Relaxed surfaces of HfInS2 (R3m)

Miller indices refer to the conventional cell with roughly a = 3.6 Å, c = 22.2 Å. A slab's termination, or an adsorbate's site, needn't be the most stable one. Unless it was free, the lattice is the bulk crystal's, which may come from another functional.

A (0001) slab (2 Hf, 2 In and 4 S atoms), relaxed in r2SCAN with the first 3 atoms held:
8
Lattice="3.5571 0 0 -1.7785 3.0805 0 0 0 29.3973" pbc="T T F"
In 1.779 1.027 13.252
S 0 2.054 16.145
Hf 0 0 17.646
S 0 0 7.528
Hf 1.779 1.027 8.984
S 0 2.054 10.51
S 1.779 1.027 19.171
In 0 0 21.699

A (0001) slab (2 Hf, 2 In and 4 S atoms), relaxed in r2SCAN with the first 3 atoms held:
8
Lattice="3.5571 0 0 -1.7785 3.0805 0 0 0 29.5449" pbc="T T F"
Hf 0 2.054 11.893
S 0 0 13.4
In 0 2.054 16.145
In 0 0 7.699
S 1.779 1.027 10.372
S 0 0 19.015
Hf 1.779 1.027 20.536
S 0 2.054 21.992

A (0001) slab (6 Hf, 6 In and 12 S atoms), relaxed in r2SCAN with the first 9 atoms held:
24
Lattice="3.5571 0 0 1.7785 9.2415 0 0 0 29.5449" pbc="T T F"
Hf 3.557 2.054 11.893
Hf 1.779 5.134 11.893
Hf 3.557 8.215 11.893
S 0 0 13.4
S 1.779 3.081 13.4
S 3.557 6.161 13.4
In 3.557 2.054 16.145
In 1.779 5.134 16.145
In 3.557 8.215 16.145
In 1.787 1.032 7.599
In 3.566 4.112 7.599
In 1.787 7.193 7.599
S 1.779 1.027 10.379
S 3.558 4.107 10.379
S 1.779 7.188 10.379
S 3.556 2.011 19.115
S 1.777 5.092 19.115
S 3.556 8.172 19.115
Hf 1.777 3.038 20.631
Hf 3.556 6.118 20.631
Hf 1.777 9.199 20.631
S 1.777 0.983 22.087
S 3.556 4.064 22.087
S 1.777 7.144 22.087
